Relaxed crystal structures

RbScCr2O8 (Pnma), relaxed in r2SCAN:
{"group": "Pnma", "cell": {"a": 15.548, "b": 5.689, "c": 8.365}, "sites": [["Rb", "4c", 0.2109, 0.25, 0.0034], ["Sc", "4c", 0.4452, 0.25, 0.2342], ["Cr", "4c", 0.1216, 0.25, 0.537], ["Cr", "4c", 0.4163, 0.25, 0.6439], ["O", "4c", 0.0221, 0.25, 0.4721], ["O", "4c", 0.1873, 0.25, 0.3918], ["O", "4c", 0.3331, 0.25, 0.7543], ["O", "4c", 0.383, 0.25, 0.4547], ["O", "8d", 0.0266, 0.511, 0.1764], ["O", "8d", 0.1379, 0.0095, 0.6476]]}

RbVMoO6 (Pnma), relaxed in r2SCAN:
{"group": "Pnma", "cell": {"a": 10.441, "b": 3.693, "c": 14.209}, "sites": [["Rb", "4c", 0.1111, 0.25, 0.3522], ["Mo", "4c", 0.2384, 0.25, 0.0704], ["V", "4c", 0.0147, 0.25, 0.8982], ["O", "4c", 0.0273, 0.25, 0.0698], ["O", "4c", 0.2705, 0.25, 0.1878], ["O", "4c", 0.3872, 0.25, 0.0189], ["O", "4c", 0.1728, 0.25, 0.9137], ["O", "4c", -0.0095, 0.25, 0.7866], ["O", "4c", 0.8138, 0.25, 0.9417]]}

RbTaWO6 (Pnma), relaxed in r2SCAN:
{"group": "Pnma", "cell": {"a": 10.993, "b": 3.798, "c": 14.132}, "sites": [["Rb", "4c", 0.1071, 0.25, 0.3571], ["W", "4c", 0.2356, 0.25, 0.0659], ["Ta", "4c", 0.0132, 0.25, 0.8921], ["O", "4c", 0.0255, 0.25, 0.072], ["O", "4c", 0.2455, 0.25, 0.1878], ["O", "4c", 0.3855, 0.25, 0.0292], ["O", "4c", 0.1771, 0.25, 0.9223], ["O", "4c", 0.0025, 0.25, 0.7687], ["O", "4c", 0.817, 0.25, 0.9395]]}

Rb2PtTeO5 (P21/m), relaxed in r2SCAN:
{"group": "P2_1/m", "cell": {"a": 7.037, "b": 6.238, "c": 7.987, "beta": 100.21}, "sites": [["Pt", "2a", 0, 0, 0], ["Te", "2e", 0.2983, 0.25, 0.286], ["Rb", "2e", 0.4972, 0.25, 0.8329], ["Rb", "2e", 0.8549, 0.25, 0.4394], ["O", "2e", 0.1806, 0.25, -0.0065], ["O", "2e", 0.8365, 0.25, 0.0596], ["O", "2e", 0.288, 0.25, 0.5168], ["O", "4f", 0.1342, 0.0025, 0.246]]}

Rb2PdTeO5 (Cmcm), relaxed in r2SCAN:
{"group": "Cmcm", "cell": {"a": 6.018, "b": 12.081, "c": 7.736}, "sites": [["Rb", "4c", 0, 0.2196, 0.25], ["Rb", "4c", 0, 0.7698, 0.25], ["Pd", "4a", 0, 0, 0], ["Te", "4b", 0, 0.5, 0], ["O", "4c", 0, 0.5297, 0.25], ["O", "16h", 0.2372, 0.3926, 0.0202]]}

Rb2PtTeO5 (Cmcm), relaxed in r2SCAN:
{"group": "Cmcm", "cell": {"a": 6.062, "b": 12.034, "c": 7.771}, "sites": [["Rb", "4c", 0, 0.2203, 0.25], ["Rb", "4c", 0, 0.7703, 0.25], ["Pt", "4a", 0, 0, 0], ["Te", "4b", 0, 0.5, 0], ["O", "4c", 0, 0.5278, 0.25], ["O", "16h", 0.2382, 0.3928, 0.0186]]}

RbKPdTeO5 (Pmmn), relaxed in r2SCAN:
{"group": "Pmmn", "origin": 2, "cell": {"a": 5.981, "b": 7.683, "c": 11.851}, "sites": [["Rb", "2a", 0.25, 0.25, 0.9667], ["Rb", "2b", 0.25, 0.75, 0.9797], ["K", "2a", 0.25, 0.25, 0.5191], ["K", "2b", 0.25, 0.75, 0.5246], ["Te", "4e", 0.25, 0.0002, 0.2563], ["Pd", "4e", 0.25, -0.001, 0.7436], ["O", "2a", 0.25, 0.25, 0.2902], ["O", "2b", 0.25, 0.75, 0.2234], ["O", "8g", 0.4872, 0.0232, 0.1466], ["O", "8g", 0.4878, 0.9774, 0.366]]}

CsRbPdTeO5 (Pmmn), relaxed in r2SCAN:
{"group": "Pmmn", "origin": 2, "cell": {"a": 6.037, "b": 7.778, "c": 12.985}, "sites": [["Rb", "2a", 0.25, 0.25, 0.9742], ["Rb", "2b", 0.25, 0.75, 0.9812], ["Cs", "2a", 0.25, 0.25, 0.544], ["Cs", "2b", 0.25, 0.75, 0.5733], ["Te", "4e", 0.25, -0.001, 0.2335], ["Pd", "4e", 0.25, 0.0051, 0.7691], ["O", "2a", 0.25, 0.25, 0.2656], ["O", "2b", 0.25, 0.75, 0.2017], ["O", "8g", 0.486, 0.0217, 0.1327], ["O", "8g", 0.4885, 0.9739, 0.3312]]}

CsRbPdTeO5 (P21/m), relaxed in r2SCAN:
{"group": "P2_1/m", "cell": {"a": 7.803, "b": 6.004, "c": 13.106, "beta": 98.31}, "sites": [["Rb", "2e", 0.2433, 0.25, 0.9721], ["Rb", "2e", 0.744, 0.25, 0.9816], ["Cs", "2e", 0.3583, 0.75, 0.4401], ["Cs", "2e", 0.8616, 0.75, 0.4575], ["Te", "2e", 0.0567, 0.25, 0.2322], ["Te", "2e", 0.5571, 0.25, 0.2339], ["Pd", "2e", 0.0549, 0.75, 0.2304], ["Pd", "2e", 0.5585, 0.75, 0.2325], ["O", "2e", 0.314, 0.25, 0.2633], ["O", "2e", 0.7997, 0.25, 0.2037], ["O", "4f", 0.0534, 0.4862, 0.1314], ["O", "4f", 0.5116, 0.4869, 0.1332], ["O", "4f", 0.058, 0.4899, 0.3307], ["O", "4f", 0.6038, 0.4885, 0.3329]]}

Rb3KPd2Te2O10 (Pmmn), relaxed in r2SCAN:
{"group": "Pmmn", "origin": 2, "cell": {"a": 5.995, "b": 7.694, "c": 11.981}, "sites": [["Rb", "2a", 0.25, 0.25, 0.9674], ["Rb", "2b", 0.25, 0.75, 0.9797], ["K", "2a", 0.25, 0.25, 0.5229], ["Rb", "2b", 0.25, 0.75, 0.5283], ["Te", "4e", 0.25, -0.0001, 0.2538], ["Pd", "4e", 0.25, 0.0005, 0.747], ["O", "2a", 0.25, 0.25, 0.2909], ["O", "2b", 0.25, 0.75, 0.2191], ["O", "8g", 0.4865, 0.0247, 0.1453], ["O", "8g", 0.4884, 0.9742, 0.3614]]}

Rb3KPd2Te2O10 (P21/m), relaxed in r2SCAN:
{"group": "P2_1/m", "cell": {"a": 5.995, "b": 7.688, "c": 11.99, "beta": 92.2}, "sites": [["Rb", "2e", 0.2284, 0.25, 0.9662], ["Rb", "2e", 0.2677, 0.75, 0.9794], ["K", "2e", 0.2217, 0.25, 0.5226], ["Rb", "2e", 0.279, 0.75, 0.5287], ["Te", "4f", 0.2567, -0.0001, 0.2539], ["Pd", "4f", 0.2432, 0.0004, 0.7468], ["O", "2e", 0.282, 0.25, 0.2922], ["O", "2e", 0.2316, 0.75, 0.2183], ["O", "4f", 0.4852, 0.0182, 0.1448], ["O", "4f", 0.0125, 0.033, 0.1465], ["O", "4f", 0.503, 0.9649, 0.3601], ["O", "4f", 0.0264, 0.9817, 0.3625]]}

RbKPdTeO5 (P21/m), relaxed in r2SCAN:
{"group": "P2_1/m", "cell": {"a": 5.996, "b": 7.672, "c": 11.911, "beta": 95.97}, "sites": [["Rb", "2e", 0.2233, 0.25, 0.9626], ["Rb", "2e", 0.2651, 0.75, 0.9784], ["K", "2e", 0.1622, 0.25, 0.5156], ["K", "2e", 0.3419, 0.75, 0.5174], ["Te", "4f", 0.2888, -0.0003, 0.2571], ["Pd", "4f", 0.2107, -0.0021, 0.742], ["O", "2e", 0.3151, 0.25, 0.3002], ["O", "2e", 0.2627, 0.75, 0.2173], ["O", "4f", 0.5038, 0.0235, 0.1479], ["O", "4f", 0.0302, 0.0356, 0.1495], ["O", "4f", 0.5484, 0.9622, 0.3644], ["O", "4f", 0.0741, 0.9749, 0.3667]]}

RbKPdTeO5 (P21/m), relaxed in r2SCAN:
{"group": "P2_1/m", "cell": {"a": 5.974, "b": 7.652, "c": 6.469, "beta": 113.71}, "sites": [["Te", "2a", 0, 0, 0], ["Pd", "2b", 0.5, 0, 0], ["K", "2e", 0.3075, 0.25, 0.5458], ["Rb", "2e", 0.2426, 0.75, 0.5606], ["O", "2e", 0.0102, 0.25, 0.0849], ["O", "4f", 0.856, 0.9594, 0.2141], ["O", "4f", 0.3341, 0.9791, 0.2205]]}

RbKPdTeO5 (C2/m), relaxed in r2SCAN:
{"group": "C2/m", "cell": {"a": 10.801, "b": 11.019, "c": 7.428, "beta": 129.44}, "sites": [["Te", "4g", 0, 0.1401, 0], ["Pd", "4e", 0.25, 0.25, 0], ["K", "4h", 0, 0.3212, 0.5], ["Rb", "4i", 0.2944, 0.5, 0.356], ["O", "4i", 0.1459, 0, 0.1835], ["O", "8j", 0.1769, 0.2512, 0.1901], ["O", "8j", 0.9484, 0.1475, 0.2059]]}

RbKPdTeO5 (P-1), relaxed in r2SCAN:
{"group": "P-1", "cell": {"a": 7.026, "b": 7.23, "c": 7.744, "alpha": 82.66, "beta": 80.35, "gamma": 64.87}, "sites": [["Rb", "2i", 0.0132, 0.355, 0.2656], ["K", "2i", 0.3908, 0.037, 0.787], ["Pd", "1a", 0, 0, 0], ["Pd", "1h", 0.5, 0.5, 0.5], ["Te", "2i", 0.3532, 0.6419, 0.1481], ["O", "2i", 0.0945, 0.6977, 0.0564], ["O", "2i", 0.2409, 0.5733, 0.3796], ["O", "2i", 0.2486, 0.9393, 0.1318], ["O", "2i", 0.4125, 0.389, 0.7363], ["O", "2i", 0.4737, 0.3524, 0.0864]]}
